Relaxed structures: amorphous SiO2/HfO2 with an oxide layer of 50% Ga and 50% La

Each slab has the added oxide between SiO2 below and HfO2 above. Learned potentials melted, quenched and relaxed it. DFT then relaxed only its middle, for up to 12 steps.

A slab (Ga4Hf24La4O108Si24), relaxed in r2SCAN:
164
Lattice="10.5 0 0 0 10.5 0 0 0 29" pbc="T T F"
O 1.223 1.496 5.312
O 0.797 4.043 5.305
O 8.543 4.627 5.281
O 10.306 6.548 5.303
O 5.775 4.204 5.542
O 3.434 2.932 5.596
O 0.224 9.252 5.641
Si 10.056 5 5.785
Si 1.808 2.898 5.921
Si 1.114 0.074 6.093
Si 7.151 4.893 6.105
O 6.842 6.506 6.137
O 2.092 7.518 6.133
O 2.669 10.062 6.147
Si 0.482 7.724 6.185
O 4.549 8.046 6.443
Si 4.738 3.371 6.499
Si 3.081 8.616 6.781
Si 5.918 7.465 7.074
O 5.706 2.26 7.269
O 10.038 4.964 7.416
O 0.391 0.531 7.461
O 8.363 1.619 7.646
O 1.788 3.089 7.558
O 7.397 4.171 7.552
O 6.677 8.809 7.556
O 4.088 4.281 7.695
O 0.072 7.45 7.761
Si 7.131 2.637 8.036
Si 9.507 0.617 8.269
O 2.691 8.867 8.346
Si 2.647 4.184 8.431
O 1.87 5.605 8.42
Si 0.286 5.98 8.441
O 5.611 6.534 8.366
O 8.942 9.605 8.374
Si 7.537 9.067 8.901
O 6.86 2.515 9.624
O 10.023 1.164 9.688
O 6.772 10.377 9.734
O 2.721 3.514 9.834
O 10.269 5.971 9.939
Si 5.869 7.075 9.883
O 7.379 7.791 9.889
Si 3.215 8.304 9.935
O 4.894 8.377 10.111
O 3.098 6.722 10.332
Si 6.172 1.261 10.399
O 4.554 1.598 10.534
Si 0.384 1.5 10.987
Si 3.29 2.558 10.988
O 5.909 5.949 11.053
O 2.599 9.291 11.051
O 2.053 1.432 11.153
O 0.03 3.023 11.307
Si 10.389 6.357 11.513
O 9.885 7.919 11.6
Ga 2.943 5.527 11.758
O 0.08 0.212 11.962
O 6.64 1.28 11.958
O 3.48 3.732 12.064
O 9.394 5.272 12.221
O 1.303 6.12 12.249
Si 9.878 3.762 12.623
Si 5.868 5.438 12.629
Si 10 9.243 12.554
O 6.193 3.849 12.821
Hf 2.328 10.267 12.824
O 8.577 2.843 12.866
Si 7.047 2.45 13.052
O 4.325 5.911 13.084
La 6.407 8.924 13.18
O 8.602 9.492 13.266
O 0.832 8.967 13.452
O 6.82 6.358 13.559
O 4.011 9.549 13.553
O 2.717 1.555 13.739
O 0.496 3.635 13.741
O 6.889 1.662 14.443
O 2.72 4.185 14.944
Si 2.929 2.53 15.017
Ga 3.832 5.648 14.959
O 9.132 4.703 15.074
O 5.88 8.8 15.301
O 3.146 7.271 15.447
Hf 7.564 5.69 15.495
O 1.957 9.958 15.539
O 8.597 7.369 15.576
Hf 3.849 9.135 15.59
Hf 0.339 3.906 15.719
O 5.444 5.095 15.674
La 0.57 7.799 15.66
O 9.817 1.899 15.77
O 4.351 2.23 15.752
Ga 8.014 1.864 15.871
O 1.719 2.279 16.11
Ga 0.668 0.65 16.336
O 7.381 3.535 16.481
O 0.749 5.724 16.674
Hf 5.295 3.447 16.943
La 7.645 8.951 16.943
O 10.052 9.562 16.876
O 7.511 0.761 17.283
O 4.127 10.007 17.345
O 7.441 5.809 17.631
O 10.066 3.958 17.815
O 3.868 4.371 17.869
O 0.756 0.777 18.197
O 1.098 7.766 18.231
Hf 8.111 3.918 18.442
Hf 0.192 6.068 18.647
O 3.775 7.472 18.601
O 6.332 2.799 18.67
O 6.313 8.312 18.775
O 9.18 7.645 18.855
Hf 0.178 9.43 18.911
Hf 4.031 9.356 19.129
Hf 7.294 1.045 19.317
Hf 3.782 5.72 19.284
La 0.671 2.584 19.422
Hf 7.345 6.836 19.416
O 8.818 2.418 19.529
O 1.792 5.138 19.706
O 5.563 0.041 19.845
O 8.957 5.243 19.796
O 5.696 5.454 19.829
O 2.118 9.842 19.804
O 8.931 10.252 19.755
O 0.278 1.232 21.456
O 3.785 1.228 21.451
O 7.29 1.228 21.451
O 0.288 6.484 21.465
O 3.794 6.483 21.456
O 7.289 6.481 21.46
O 3.789 3.955 21.642
O 3.785 9.203 21.65
O 0.286 3.958 21.654
O 7.288 3.953 21.651
O 0.284 9.203 21.657
O 7.288 9.2 21.652
Hf 2.039 5.074 21.94
Hf 5.539 5.072 21.939
Hf 9.036 5.073 21.946
Hf 2.034 10.32 21.939
Hf 5.537 10.317 21.933
Hf 9.034 10.32 21.94
Hf 0.284 2.485 23.04
Hf 3.787 2.485 23.032
Hf 7.285 2.481 23.037
Hf 0.286 7.736 23.05
Hf 3.787 7.734 23.043
Hf 7.286 7.733 23.046
O 2.034 1.193 23.407
O 5.537 1.189 23.402
O 9.032 1.19 23.413
O 2.045 6.442 23.415
O 5.537 6.439 23.416
O 9.035 6.441 23.422
O 2.04 3.633 23.462
O 5.534 3.631 23.463
O 9.034 3.632 23.47
O 2.036 8.885 23.47
O 5.536 8.883 23.466
O 9.034 8.884 23.474

A slab (Ga4Hf24La4O108Si24), relaxed in r2SCAN:
164
Lattice="10.5 0 0 0 10.5 0 0 0 29" pbc="T T F"
O 5.078 5.465 5.309
O 4.267 8.167 5.256
O 4.216 2.88 5.384
O 3.462 0.288 5.498
O 9.48 2.924 5.696
O 6.843 3.628 5.748
O 1.594 2.156 5.778
Si 5.203 6.975 5.935
O 1.657 8.867 5.895
Si 5.261 3.991 6.009
O 6.788 7.422 6.037
Si 3.259 9.254 6.006
O 10.28 0.239 6.131
Si 3.172 1.799 6.055
O 8.656 5.58 6.218
Si 0.085 1.847 6.327
Si 8.335 3.964 6.323
O 9.494 8.159 6.267
Si 0.212 9.227 6.618
Si 8.275 7.118 6.699
O 4.516 6.729 7.374
O 4.916 3.97 7.621
O 3.715 9.208 7.576
O 3.427 1.845 7.666
O 0.013 2.103 7.928
O 8.313 3.641 7.903
O 0.502 9.185 8.236
O 8.092 7.309 8.319
Si 3.869 7.798 8.374
Si 4.4 2.756 8.594
Si 9.313 2.744 8.797
O 2.362 7.375 8.802
O 5.733 1.923 8.989
Si 1.019 8.11 9.336
O 8.345 1.731 9.575
O 10.347 7.035 9.627
O 9.915 3.795 9.825
Si 8.722 7.188 9.799
O 4.65 7.911 9.83
O 3.717 3.312 9.914
Si 6.838 1.71 10.176
O 8.442 8.621 10.515
O 7.991 6.019 10.577
O 1.427 8.908 10.7
O 6.95 0.252 10.913
O 1.615 4.414 10.903
Si 0.17 3.747 11.223
Si 3.139 3.983 11.25
O 6.402 2.688 11.394
Si 4.556 8.168 11.441
Si 8.165 9.818 11.521
O 0.303 2.225 11.739
O 4.089 5.146 11.856
O 4.518 9.692 11.87
O 9.598 10.449 11.94
O 3.146 7.479 12.114
La 7.08 4.881 12.197
Si 1.655 8.336 12.193
O 9.73 4.535 12.303
O 5.747 7.377 12.3
O 3.129 2.826 12.425
O 0.552 7.233 12.538
Si 10.12 1.225 12.826
La 5.038 1.092 12.925
O 7.425 9.345 12.896
Ga 0.154 5.712 13.33
O 8.675 1.828 13.368
Ga 3.172 5.952 13.385
Si 6.856 7.933 13.427
O 1.912 9.369 13.36
O 1.777 4.675 13.45
O 7.957 6.765 13.594
Si 2.722 3.281 14.039
O 0.573 1.118 14.098
O 3.936 4.428 14.438
O 3.415 1.831 14.534
O 6.583 4.561 14.605
O 6.551 1.26 14.829
Si 8.168 1.418 14.873
O 2.364 6.842 14.924
O 6.239 8.14 14.901
Ga 2.311 8.69 15.045
O 10.127 5.415 15.063
O 1.625 3.099 15.325
O 8.707 10.493 15.422
Ga 10.417 3.638 15.518
Si 5.243 4.433 15.477
O 3.559 9.942 15.582
Hf 1.924 0.944 15.726
O 8.89 2.651 15.771
La 7.751 6.413 16.01
O 0.993 9.63 15.991
O 5.108 5.825 16.305
O 5.01 3.184 16.447
La 5.797 9.924 16.388
O 9.988 7.621 16.533
Hf 0.834 6.28 16.751
Hf 9.679 9.716 17.001
O 0.289 1.257 17.275
O 0.072 4.329 17.307
O 2.327 7.587 17.486
O 7.86 8.588 17.455
O 2.842 1.432 17.628
O 7.858 4.382 17.649
O 2.613 4.707 17.734
O 8.194 1.024 17.83
Hf 9.213 2.765 17.973
Hf 3.995 6.394 17.964
Hf 4.03 3.075 18.171
O 5.375 7.711 18.205
O 5.772 10.127 18.697
O 0.477 6.347 18.849
O 0.284 9.658 18.812
O 4.961 4.895 18.881
Hf 1.467 1.012 19.105
O 5.647 2.541 19.162
Hf 6.966 8.282 19.24
Hf 1.318 4.512 19.318
Hf 6.838 4.511 19.336
Hf 1.575 8.166 19.346
Hf 6.941 1.003 19.392
O 0.241 2.769 19.39
O 7.659 6.378 19.724
O 2.736 2.911 19.801
O 8.12 2.886 19.796
O 2.881 6.467 19.824
O 2.635 9.873 19.789
O 8.072 9.843 19.928
O 1.563 1.118 21.459
O 6.812 1.115 21.459
O 1.563 4.616 21.461
O 6.81 4.617 21.461
O 1.562 8.117 21.458
O 6.813 8.113 21.458
O 4.09 1.117 21.66
O 9.343 1.114 21.659
O 4.09 4.62 21.659
O 9.34 4.612 21.66
O 4.091 8.118 21.657
O 9.341 8.115 21.657
Hf 2.98 2.868 21.944
Hf 8.229 2.863 21.945
Hf 2.979 6.369 21.944
Hf 8.23 6.364 21.944
Hf 2.98 9.866 21.944
Hf 8.231 9.865 21.944
Hf 0.319 1.113 23.047
Hf 5.565 1.116 23.046
Hf 0.316 4.612 23.046
Hf 5.565 4.617 23.047
Hf 0.315 8.113 23.045
Hf 5.568 8.116 23.045
O 1.614 2.864 23.417
O 6.861 2.865 23.416
O 1.614 6.367 23.418
O 6.864 6.368 23.418
O 1.614 9.865 23.417
O 6.863 9.868 23.415
O 4.42 2.869 23.472
O 9.673 2.862 23.471
O 4.423 6.37 23.471
O 9.673 6.363 23.469
O 4.422 9.866 23.471
O 9.673 9.863 23.471

A slab (Ga4Hf24La4O108Si24), relaxed in r2SCAN:
164
Lattice="10.5 0 0 0 10.5 0 0 0 29" pbc="T T F"
O 6.141 0.869 5.146
O 5.346 5.989 5.324
O 4.824 8.987 5.267
O 8.602 1.873 5.433
O 6.362 3.542 5.372
O 3.577 0.885 5.766
Si 7.016 2.098 5.773
Si 4.957 0.007 5.874
O 0.947 1.643 5.907
O 10.083 3.88 5.896
Si 5.143 7.518 5.934
O 1.465 5.712 6
O 9.335 6.486 5.957
Si 9.977 2.309 6.242
Si 5.979 4.816 6.302
O 6.708 7.78 6.414
Si 10.425 5.354 6.452
Si 2.174 0.802 6.587
O 1.809 9.721 6.559
Si 7.979 6.825 6.832
O 3.753 7.246 6.797
O 7.331 5.355 7.021
Si 2.366 6.455 7.151
O 6.782 2.084 7.385
O 5.356 10.391 7.471
O 5.014 4.557 7.583
O 1.222 7.476 7.696
O 9.706 1.882 7.788
Si 1.21 9.049 7.906
O 10.347 5.186 8.068
Si 6.513 0.741 8.242
O 2.41 1.189 8.183
O 8.545 7.534 8.152
O 10.334 9.829 8.181
O 2.702 5.34 8.278
O 7.905 10.429 8.261
Si 9.359 0.531 8.622
Si 4.13 4.897 8.899
O 2.142 9.374 9.234
Si 2.491 0.419 9.589
Si 10.124 5.174 9.633
O 6.159 1.421 9.663
O 4.181 3.417 9.683
Si 8.404 7.465 9.798
O 4.553 6.062 9.905
O 8.72 5.886 10.062
O 9.386 0.814 10.212
O 3.889 0.727 10.255
Si 4.82 2.054 10.343
O 10.072 3.71 10.327
O 0.862 5.973 10.305
O 6.97 7.965 10.347
O 1.447 1.095 10.617
O 9.476 8.263 10.764
Si 0.05 0.898 11.326
Si 4.423 6.116 11.541
O 5.115 2.281 11.896
Si 9.868 3.671 11.95
Si 1.29 5.996 11.863
Si 6.519 8.046 11.944
O 2.881 5.872 12.012
O 4.946 7.593 11.981
O 5.328 4.933 12.105
Si 10.101 8.464 12.277
O 0.009 10.079 12.266
O 10.211 2.103 12.377
O 8.371 3.901 12.399
O 0.831 7.429 12.467
O 0.462 4.745 12.569
O 7.367 6.832 12.683
O 6.843 9.404 12.724
Ga 6.983 5.001 12.757
Si 4.944 1.821 13.422
O 4.033 0.508 13.616
O 9.251 8.454 13.642
La 8.347 0.256 13.855
O 6.453 1.66 14.053
O 4.212 2.972 14.351
O 7.001 4.95 14.584
La 7.801 7.078 15.083
Ga 3.516 0.313 15.318
O 3.294 9.133 15.818
La 6.604 3.186 15.862
O 2.063 1.294 16.033
Hf 3.063 3.217 15.974
O 1.356 4.256 15.957
O 8.911 2.518 16.058
O 5.608 6.976 16.06
O 8.558 10.165 16.087
Ga 10.034 3.936 16.335
O 8.912 5.506 16.413
O 4.662 1.335 16.575
O 4.427 4.538 16.631
Ga 4.698 8.427 16.593
Hf 8.935 0.623 17.699
O 5.89 9.395 17.699
Hf 5.333 5.876 17.846
Hf 1.729 0.973 18.039
O 2.846 2.764 18.004
O 3.792 7.453 18.013
O 10.467 1.982 18.085
O 10.355 4.505 18.133
La 1.802 5.938 18.068
O 7.101 1.599 18.18
O 6.818 4.438 18.231
O 7.1 7.04 18.184
O 10.286 7.167 18.219
O 0.364 9.987 18.294
Hf 5.23 0.656 18.398
Hf 8.708 5.821 18.48
O 3.271 10.337 18.729
O 4.044 5.086 19.18
O 8.501 9.69 19.163
Hf 6.905 8.509 19.614
Hf 10.306 8.549 19.598
Hf 7.175 3.054 19.704
Hf 10.467 3.249 19.728
Hf 3.703 8.585 19.744
Hf 3.276 3.447 19.818
O 5.182 2.251 19.98
O 8.7 4.442 19.993
O 1.586 4.542 19.981
O 1.769 7.763 20.001
O 1.677 1.89 20.141
O 5.387 9.87 20.086
O 8.786 1.922 20.194
O 5.259 7.27 20.174
O 8.683 7.285 20.199
O 3.467 3.166 21.832
O 6.975 3.163 21.831
O 10.473 3.164 21.834
O 3.467 8.416 21.829
O 6.975 8.414 21.826
O 10.472 8.413 21.829
O 3.475 0.641 22.023
O 6.976 0.639 22.024
O 10.476 0.637 22.023
O 3.474 5.889 22.023
O 6.977 5.888 22.018
O 10.478 5.886 22.024
Hf 1.725 1.758 22.316
Hf 5.226 1.756 22.315
Hf 8.727 1.755 22.316
Hf 1.725 7.007 22.315
Hf 5.227 7.005 22.31
Hf 8.727 7.005 22.311
Hf 3.475 4.423 23.415
Hf 6.977 4.422 23.411
Hf 10.476 4.42 23.418
Hf 3.474 9.672 23.413
Hf 6.976 9.668 23.412
Hf 10.475 9.669 23.413
O 1.726 0.322 23.842
O 5.225 0.32 23.841
O 8.726 0.318 23.843
O 1.724 3.13 23.788
O 5.224 3.131 23.783
O 8.726 3.128 23.786
O 1.728 5.573 23.845
O 5.228 5.571 23.838
O 8.724 5.571 23.84
O 1.723 8.38 23.784
O 5.225 8.379 23.778
O 8.725 8.377 23.781

A slab (Ga4Hf24La4O108Si24), relaxed in r2SCAN:
164
Lattice="10.5 0 0 0 10.5 0 0 0 29" pbc="T T F"
O 1.266 4.502 5.262
O 9.204 5.132 5.439
O 0.423 7.21 5.371
O 2.024 1.841 5.588
O 6.231 4.824 5.627
O 7.524 7.031 5.696
O 1.295 9.807 5.655
Si 0.225 5.643 5.827
O 9.134 9.117 5.81
O 6.347 9.361 5.777
O 3.734 3.728 5.971
Si 7.704 5.474 6.034
Si 2.143 3.384 6.091
Si 0.193 8.676 6.096
O 3.873 10.435 6.179
Si 2.305 0.413 6.321
Si 7.675 8.526 6.257
Si 4.957 4.532 6.656
Si 5.14 9.681 6.852
O 4.251 5.845 7.294
O 0.579 5.734 7.42
O 1.551 3.405 7.633
O 7.866 5.01 7.582
O 4.654 8.32 7.591
O 0.396 8.59 7.687
O 2.048 0.667 7.905
O 5.615 3.677 7.872
O 7.579 8.41 7.883
O 5.914 10.472 8.054
O 7.849 2.363 8.322
Si 7.139 3.821 8.402
Si 4.088 7.032 8.381
Si 1.022 4.642 8.545
O 2.556 7.418 8.732
Si 7.001 9.549 8.877
Si 1.189 8.236 9.035
O 8.314 10.455 9.265
O 5.281 6.64 9.421
Si 2.364 0.444 9.495
O 10.124 4.809 9.48
Si 8.021 1.484 9.742
O 2.174 4.85 9.654
O 6.928 4.415 9.884
O 1.651 9.515 9.909
O 3.927 0.458 9.953
O 8.026 6.663 10.028
O 0.152 7.387 9.998
O 1.468 1.563 10.225
Si 6.543 5.973 10.235
O 6.122 9.291 10.223
Si 9.56 6.12 10.334
O 6.548 1.342 10.508
O 9.325 2.049 10.599
Si 5.374 0.184 10.745
Si 0.351 2.114 11.243
Si 2.24 4.643 11.291
O 3.76 4.145 11.56
O 0.976 3.581 11.681
O 5.915 5.963 11.709
O 9.668 5.968 11.925
O 1.988 5.956 12.137
O 5.014 10.424 12.293
Si 5.088 4.702 12.361
O 6.147 3.527 12.461
O 0.287 1.321 12.647
La 0.751 7.75 12.613
O 2.47 10.327 12.843
O 3.768 8.199 13.303
Si 3.956 9.848 13.394
Si 1.159 0.374 13.677
O 4.51 5.467 13.711
La 9.913 4.491 14.004
O 0.266 9.576 14.044
Ga 6.34 2.804 14.103
Si 4.355 7.025 14.318
O 7.039 1.199 14.51
O 0.049 6.682 14.534
O 4.599 2.941 14.623
O 7.599 3.993 14.851
O 5.725 7.511 14.923
O 4.302 10.344 14.893
O 1.597 1.087 15.021
O 1.542 4.531 15.407
O 3.203 6.611 15.381
Hf 3.686 4.268 15.651
Ga 1.403 6.343 15.756
Hf 6.552 0.259 16.111
O 7.871 9.278 16.054
Ga 3.218 0.95 16.157
O 9.755 3.933 16.259
La 10.464 9.668 16.549
O 2.78 2.736 16.584
Ga 7.986 3.457 16.588
La 7.194 7.123 16.596
O 4.908 1.314 16.965
O 4.915 4.896 17.026
O 10.294 1.387 17.241
Hf 0.887 3.129 17.249
O 1.252 7.403 17.184
O 7.466 1.804 17.323
O 2.249 10.342 17.362
O 7.468 4.738 17.82
O 5.966 9.979 18.217
O 1.799 4.806 18.279
O 8.959 7.033 18.329
O 5.65 7.148 18.382
O 8.967 9.935 18.426
Hf 5.532 1.465 18.866
O 1.908 2.218 18.944
O 9.75 3.379 18.874
Hf 5.557 5.204 18.92
Hf 9.14 1.393 18.973
Hf 1.913 7.063 19.041
O 4.652 3.309 19.262
Hf 9.003 5.195 19.291
Hf 2.084 10.389 19.337
O 3.317 8.524 19.408
O 0.757 8.727 19.363
Hf 5.425 8.747 19.597
Hf 2.717 3.792 19.704
Hf 9.133 8.511 19.728
O 3.984 0.623 19.907
O 7.29 1.285 19.926
O 3.68 5.796 19.859
O 0.241 0.719 20.015
O 0.268 6.136 19.995
O 7.244 5.635 20.057
O 7.266 8.399 20.224
O 5.566 4.646 21.584
O 9.062 4.649 21.581
O 2.063 4.654 21.581
O 2.058 9.9 21.58
O 5.564 9.897 21.586
O 9.054 9.9 21.584
O 2.063 1.924 21.782
O 5.563 1.921 21.789
O 9.061 1.925 21.785
O 2.061 7.177 21.766
O 5.56 7.171 21.774
O 9.058 7.174 21.77
Hf 0.31 0.81 22.07
Hf 3.811 0.81 22.076
Hf 7.312 0.807 22.077
Hf 0.309 6.059 22.059
Hf 3.808 6.057 22.064
Hf 7.31 6.055 22.064
Hf 2.063 3.396 23.166
Hf 5.564 3.392 23.171
Hf 9.065 3.395 23.169
Hf 2.059 8.64 23.16
Hf 5.561 8.638 23.164
Hf 9.059 8.639 23.163
O 0.312 4.685 23.532
O 3.81 4.684 23.536
O 7.315 4.683 23.539
O 0.306 9.929 23.535
O 3.805 9.928 23.538
O 7.308 9.927 23.544
O 0.314 2.244 23.597
O 3.812 2.244 23.603
O 7.314 2.242 23.605
O 0.311 7.489 23.586
O 3.807 7.488 23.59
O 7.309 7.486 23.591

A slab (Ga4Hf24La4O108Si24), relaxed in r2SCAN:
164
Lattice="10.5 0 0 0 10.5 0 0 0 29" pbc="T T F"
O 4.432 2.27 5.236
O 1.666 3.479 5.353
O 6.175 0.134 5.521
O 9.395 3.806 5.58
O 7.003 2.709 5.653
O 8.606 9.774 5.904
Si 5.783 1.675 5.963
Si 3.135 2.977 5.969
O 7.207 5.324 6.196
O 6.801 7.912 6.178
O 0.163 8.031 6.227
Si 0.353 3.848 6.304
Si 7.929 3.869 6.306
Si 7.053 9.508 6.347
O 0.58 0.2 6.461
O 3.737 4.37 6.534
Si 10.016 9.482 6.644
O 2.503 6.864 6.68
O 0.433 5.36 6.921
O 2.725 1.775 6.974
Si 6.63 6.561 7.082
Si 0.928 6.899 7.133
Si 3.577 5.791 7.279
O 5.041 6.431 7.371
Si 1.262 1.297 7.464
O 0.365 2.667 7.451
O 5.627 1.62 7.597
O 8.175 3.65 7.893
O 6.676 9.743 7.92
O 9.646 9.429 8.212
O 7.392 6.573 8.527
Si 6.426 0.661 8.655
O 2.892 5.455 8.711
O 0.65 7.372 8.689
O 1.536 0.612 8.892
O 7.923 1.244 8.918
Si 7.924 2.859 9.285
Si 10.084 8.386 9.411
O 2.028 3.115 9.557
O 6.414 2.989 9.982
Si 2.385 4.624 10.022
Si 7.269 7.118 10.023
O 5.797 0.457 10.11
Si 2.296 1.612 10.065
O 8.867 7.576 10.174
O 9.079 3.416 10.316
O 6.542 8.479 10.529
O 3.848 1.809 10.574
O 0.331 9.187 10.575
O 0.903 4.976 10.747
O 6.29 5.94 10.687
Si 5.467 1.886 10.824
O 3.733 4.703 10.961
O 1.44 1.087 11.31
Si 9.988 4.348 11.326
O 4.062 7.222 11.346
Si 4.848 5.807 11.5
Si 1.119 10.043 11.693
O 8.988 5.514 11.901
O 2.575 9.358 11.871
Si 6.597 8.84 12.108
O 5.922 2.033 12.362
Si 3.668 8.341 12.458
O 7.732 9.904 12.538
O 10.234 3.348 12.627
O 5.122 9.116 12.739
O 7.097 7.401 12.807
O 0.143 10.204 12.945
O 5.13 5.369 13.032
O 2.349 3.133 13.097
Si 8.386 6.422 13.118
Ga 9.244 9.259 13.499
O 9.533 7.474 13.634
La 8.368 1.85 13.687
La 4.411 3.208 13.817
Si 0.958 3.373 13.821
O 3.157 7.581 13.773
O 7.957 5.55 14.392
O 0.837 4.782 14.56
O 0.505 2.166 14.852
O 2.32 10.094 14.907
O 8.829 10.409 14.889
La 5.584 6.612 15.127
Ga 2.342 8.359 15.279
O 7.503 2.638 15.522
Ga 1.869 1.113 15.648
O 3.419 2.144 15.7
La 9.912 5.936 15.758
O 4.777 4.507 15.961
O 3.892 7.795 16.186
O 0.761 7.896 16.16
O 7.183 8.216 16.264
Ga 8.048 9.859 16.377
Hf 3.971 3.278 17.231
O 7.045 0.476 17.416
O 1.612 1.207 17.541
Hf 7.584 2.575 17.498
O 9.404 4.105 17.484
O 2.043 3.889 17.71
O 9.306 1.531 17.813
O 9.171 9.248 17.776
O 5.735 6.574 17.874
O 5.567 2.305 17.981
O 2.111 6.609 17.992
O 9.182 6.775 17.952
Hf 0.374 2.817 18.139
Hf 3.91 7.79 18.138
Hf 0.507 8.056 18.247
Hf 7.288 8.03 18.338
O 2.433 9.136 18.331
O 5.344 9.128 18.54
O 7.339 4.226 18.943
O 4.048 4.262 19.148
Hf 5.842 0.487 19.213
Hf 2.046 0.296 19.345
Hf 9.148 5.313 19.319
Hf 9.11 0.16 19.362
Hf 2.172 5.244 19.377
Hf 5.722 5.304 19.448
O 0.364 4.204 19.639
O 0.351 9.557 19.612
O 3.894 1.091 19.74
O 7.488 9.49 19.708
O 0.456 1.587 19.84
O 7.506 1.568 19.832
O 7.432 6.645 19.879
O 0.401 6.726 19.85
O 3.944 6.683 19.892
O 2.185 0.293 21.495
O 5.686 0.297 21.495
O 9.193 0.293 21.496
O 2.184 5.543 21.497
O 5.683 5.546 21.494
O 9.192 5.544 21.496
O 2.184 2.821 21.692
O 5.681 2.824 21.689
O 9.182 2.822 21.694
O 2.181 8.071 21.695
O 5.681 8.073 21.692
O 9.178 8.07 21.694
Hf 0.433 1.708 21.979
Hf 3.932 1.71 21.979
Hf 7.431 1.712 21.98
Hf 0.43 6.958 21.982
Hf 3.93 6.961 21.981
Hf 7.429 6.96 21.982
Hf 2.184 4.295 23.081
Hf 5.682 4.296 23.079
Hf 9.185 4.295 23.08
Hf 2.182 9.546 23.081
Hf 5.681 9.546 23.081
Hf 9.182 9.545 23.081
O 0.434 0.339 23.453
O 3.931 0.341 23.452
O 7.434 0.34 23.45
O 0.433 3.149 23.503
O 3.934 3.149 23.505
O 7.43 3.15 23.505
O 0.434 5.59 23.456
O 3.932 5.591 23.453
O 7.433 5.589 23.451
O 0.429 8.398 23.506
O 3.932 8.4 23.506
O 7.427 8.399 23.508

A slab (Ga4Hf24La4O108Si24), relaxed in r2SCAN:
164
Lattice="10.5 0 0 0 10.5 0 0 0 29" pbc="T T F"
O 7.487 4.775 5.187
O 4.785 4.361 5.296
O 6.222 2.207 5.459
O 9.976 4.324 5.621
O 2.153 3.563 5.656
Si 6.265 3.812 5.745
O 9.567 6.902 5.652
O 0.274 1.742 5.946
O 1.538 8.068 5.872
Si 8.825 5.439 5.95
O 9.984 9.557 6.041
O 6.051 10.086 6.019
O 8.296 1.01 6.113
Si 0.625 3.317 6.191
Si 3.409 4.463 6.179
O 2.889 5.972 6.201
O 4.306 8.141 6.276
Si 6.728 1.001 6.443
Si 10.488 8.053 6.39
Si 9.77 0.587 6.534
Si 2.859 7.511 6.641
Si 5.507 8.925 7.022
O 6.395 3.799 7.366
O 8.242 5.737 7.437
O 6.797 7.999 7.46
O 0.604 3.731 7.745
O 3.838 4.085 7.713
O 0.049 7.833 8.042
O 9.853 0.628 8.141
O 6.477 1.127 8.071
O 2.609 7.785 8.225
Si 7.15 6.618 8.254
O 4.895 9.647 8.341
O 2.061 10.275 8.266
Si 5.287 4.387 8.375
O 5.663 5.964 8.442
Si 3.222 9.254 8.809
Si 0.784 0.523 9.001
Si 0.872 3.434 9.336
O 1.485 1.942 9.352
Si 6.483 0.646 9.627
O 7.846 7.072 9.66
O 5.763 3.759 9.782
O 1.576 4.778 9.828
La 0.047 6.6 9.805
O 7.148 9.688 9.953
O 10.057 3.287 10.309
O 0.291 10.269 10.315
O 5.05 0.851 10.379
O 7.416 1.763 10.393
O 3.135 9.248 10.404
Si 7.608 8.348 10.727
Si 6.822 3.18 10.868
O 2.054 7.012 11.05
O 9.152 8.509 11.262
O 8.02 4.056 11.484
O 3.41 4.246 11.592
Si 2.512 8.433 11.68
Si 10.226 9.695 11.721
Si 9.646 3.841 11.823
O 6.544 7.845 11.813
Si 4.648 1.235 11.915
Ga 1.996 5.354 11.91
O 0.069 5.195 11.989
O 5.865 5.301 12.008
O 5.613 2.779 12.064
O 3.138 1.505 12.252
O 1.092 8.998 12.308
Si 4.742 4.2 12.434
O 9.747 0.222 12.799
Si 6.467 6.577 12.885
O 3.555 8.469 12.854
O 5.378 0.335 13.019
O 9.799 2.962 13.147
O 7.955 6.464 13.457
O 2.585 6.023 13.589
La 1.171 1.327 13.707
Ga 4.161 9.84 13.945
O 4.485 4.243 14.031
O 5.287 6.703 13.986
Si 3.99 5.778 14.409
O 2.49 10.276 14.661
La 8.318 2.201 15.179
Ga 8.516 6.37 15.219
La 2.053 8.065 15.444
O 4.671 8.941 15.402
O 10.421 1.263 15.729
O 7.566 4.879 15.808
O 7.133 0.286 15.913
O 3.564 6.116 15.892
O 10.264 6.577 15.903
Ga 6.342 9.051 16.086
O 7.475 7.581 16.243
O 8.512 2.248 17.427
O 1.858 9.806 17.526
O 2.068 1.84 17.613
O 5.3 4.534 17.646
Hf 6.959 5.771 17.6
O 1.987 7.188 17.59
Hf 0.247 0.742 17.671
O 5.362 1.772 17.702
O 1.889 4.616 17.675
O 5.323 7.043 17.706
Hf 0.279 5.87 17.806
O 5.544 9.728 17.758
O 8.987 10.071 17.797
O 8.953 5.048 17.92
Hf 7.155 0.719 18.032
Hf 3.662 5.894 17.996
Hf 3.674 0.712 18.082
O 7.389 7.41 19.042
O 0.048 2.182 19.092
O 10.498 7.434 19.058
Hf 5.404 3.247 19.214
Hf 1.877 3.256 19.182
Hf 8.841 3.43 19.168
Hf 5.491 8.361 19.238
Hf 1.885 8.56 19.183
Hf 8.926 8.704 19.267
O 3.643 2.097 19.532
O 7.169 2.15 19.516
O 3.623 7.38 19.474
O 7.055 4.681 19.564
O 3.609 9.901 19.611
O 0.229 4.645 19.665
O 3.637 4.625 19.65
O 0.268 9.928 19.666
O 7.162 9.907 19.7
O 1.909 3.514 21.32
O 5.412 3.511 21.318
O 8.906 3.513 21.317
O 1.914 8.764 21.324
O 5.407 8.762 21.318
O 8.908 8.762 21.321
O 1.909 0.792 21.516
O 5.407 0.791 21.517
O 8.909 0.789 21.514
O 1.91 6.042 21.515
O 5.41 6.04 21.512
O 8.91 6.041 21.515
Hf 0.159 4.929 21.802
Hf 3.659 4.928 21.801
Hf 7.158 4.928 21.801
Hf 0.159 10.179 21.805
Hf 3.658 10.177 21.806
Hf 7.157 10.178 21.802
Hf 1.909 2.265 22.905
Hf 5.408 2.265 22.905
Hf 8.908 2.266 22.902
Hf 1.911 7.513 22.907
Hf 5.41 7.514 22.903
Hf 8.909 7.514 22.906
O 0.158 1.12 23.329
O 3.657 1.118 23.331
O 7.159 1.119 23.327
O 0.156 3.561 23.276
O 3.66 3.56 23.276
O 7.159 3.562 23.279
O 0.16 6.368 23.329
O 3.661 6.367 23.327
O 7.16 6.369 23.327
O 0.158 8.81 23.28
O 3.662 8.809 23.282
O 7.156 8.811 23.277
